Relaxed crystal structures

SrCa2Fe6As6 (C2/m), relaxed in r2SCAN:
{"group": "C2/m", "cell": {"a": 16.804, "b": 5.432, "c": 6.813, "beta": 113.11}, "sites": [["Sr", "2a", 0, 0, 0], ["Ca", "4i", 0.3317, 0, 0.664], ["Fe", "4h", 0, 0.2472, 0.5], ["Fe", "8j", 0.1671, 0.2486, 0.8346], ["As", "4i", 0.1228, 0, 0.5145], ["As", "4i", 0.2127, 0, 0.1575], ["As", "4i", 0.4545, 0, 0.1824]]}

CaFe4As12 (Im-3), relaxed in r2SCAN:
{"group": "Im-3", "cell": {"a": 8.314}, "sites": [["Ca", "2a", 0, 0, 0], ["Fe", "8c", 0.25, 0.25, 0.25], ["As", "24g", 0, 0.1531, 0.3439]]}

Fe7As17 (C2/m), relaxed in r2SCAN:
{"group": "C2/m", "cell": {"a": 10.259, "b": 12.721, "c": 7.874, "beta": 130.53}, "sites": [["Fe", "4g", 0, 0.2637, 0], ["Fe", "2b", 0, 0.5, 0], ["Fe", "4h", 0, 0.126, 0.5], ["Fe", "4h", 0, 0.3725, 0.5], ["As", "2a", 0, 0, 0], ["As", "4i", 0.3012, 0, 0.4087], ["As", "8j", 0.2724, 0.2533, 0.3629], ["As", "4i", 0.7775, 0, 0.3566], ["As", "8j", 0.0896, 0.1445, 0.8597], ["As", "8j", 0.0936, 0.3799, 0.8631]]}

FeAs2 (Pnnm), relaxed in r2SCAN:
{"group": "Pnnm", "cell": {"a": 5.255, "b": 5.977, "c": 2.907}, "sites": [["Fe", "2a", 0, 0, 0], ["As", "4g", 0.1782, 0.3631, 0]]}

CaFe8As24 (Pm-3), relaxed in r2SCAN:
{"group": "Pm-3", "cell": {"a": 8.314}, "sites": [["Ca", "1a", 0, 0, 0], ["Fe", "8i", 0.2494, 0.2494, 0.2494], ["As", "12j", 0, 0.1526, 0.3438], ["As", "12k", 0.5, 0.6502, 0.8447]]}

CaFe8As24 (Pm-3), no spin, relaxed in r2SCAN:
{"group": "Pm-3", "cell": {"a": 8.267}, "sites": [["Ca", "1a", 0, 0, 0], ["Fe", "8i", 0.2495, 0.2495, 0.2495], ["As", "12j", 0, 0.154, 0.3456], ["As", "12k", 0.5, 0.6491, 0.8296]]}

CaFe4As12 (Im-3), no spin, relaxed in r2SCAN:
{"group": "Im-3", "cell": {"a": 8.282}, "sites": [["Ca", "2a", 0, 0, 0], ["Fe", "8c", 0.25, 0.25, 0.25], ["As", "24g", 0, 0.1543, 0.3446]]}

Fe7As16 (C2/m), relaxed in r2SCAN:
{"group": "C2/m", "cell": {"a": 10.476, "b": 11.552, "c": 7.937, "beta": 131.01}, "sites": [["Fe", "4g", 0, 0.254, 0], ["Fe", "2b", 0, 0.5, 0], ["Fe", "4h", 0, 0.1227, 0.5], ["Fe", "4h", 0, 0.3749, 0.5], ["As", "4i", 0.2801, 0, 0.3808], ["As", "8j", 0.2683, 0.2513, 0.3595], ["As", "4i", 0.7698, 0, 0.3549], ["As", "8j", 0.0882, 0.117, 0.8663], ["As", "8j", 0.095, 0.3749, 0.8659]]}

CaFe15As32 (C2/m), relaxed in r2SCAN:
{"group": "C2/m", "cell": {"a": 16.058, "b": 12.215, "c": 10.543, "beta": 130.94}, "sites": [["Ca", "2a", 0, 0, 0], ["Fe", "4g", 0, 0.2557, 0], ["Fe", "2b", 0, 0.5, 0], ["Fe", "2c", 0, 0, 0.5], ["Fe", "4h", 0, 0.2586, 0.5], ["Fe", "2d", 0, 0.5, 0.5], ["Fe", "8j", 0.2518, 0.1276, -0.0023], ["Fe", "8j", 0.2473, 0.1247, 0.4982], ["As", "4i", 0.2081, 0, 0.1089], ["As", "8j", 0.1804, 0.2474, 0.0922], ["As", "4i", 0.6822, 0, 0.0952], ["As", "4i", 0.1802, 0, 0.5907], ["As", "8j", 0.1826, 0.2537, 0.5942], ["As", "4i", 0.6778, 0, 0.5841], ["As", "8j", 0.0688, 0.1532, 0.2445], ["As", "8j", 0.0681, 0.3792, 0.2264], ["As", "8j", 0.0669, 0.1281, 0.7193], ["As", "8j", 0.0644, 0.3761, 0.7245]]}

CaFe8As25 (Pm-3), relaxed in r2SCAN:
{"group": "Pm-3", "cell": {"a": 8.339}, "sites": [["Ca", "1a", 0, 0, 0], ["Fe", "8i", 0.2501, 0.2501, 0.2501], ["As", "12j", 0, 0.1525, 0.3437], ["As", "12k", 0.5, 0.6491, 0.8417], ["As", "1b", 0.5, 0.5, 0.5]]}
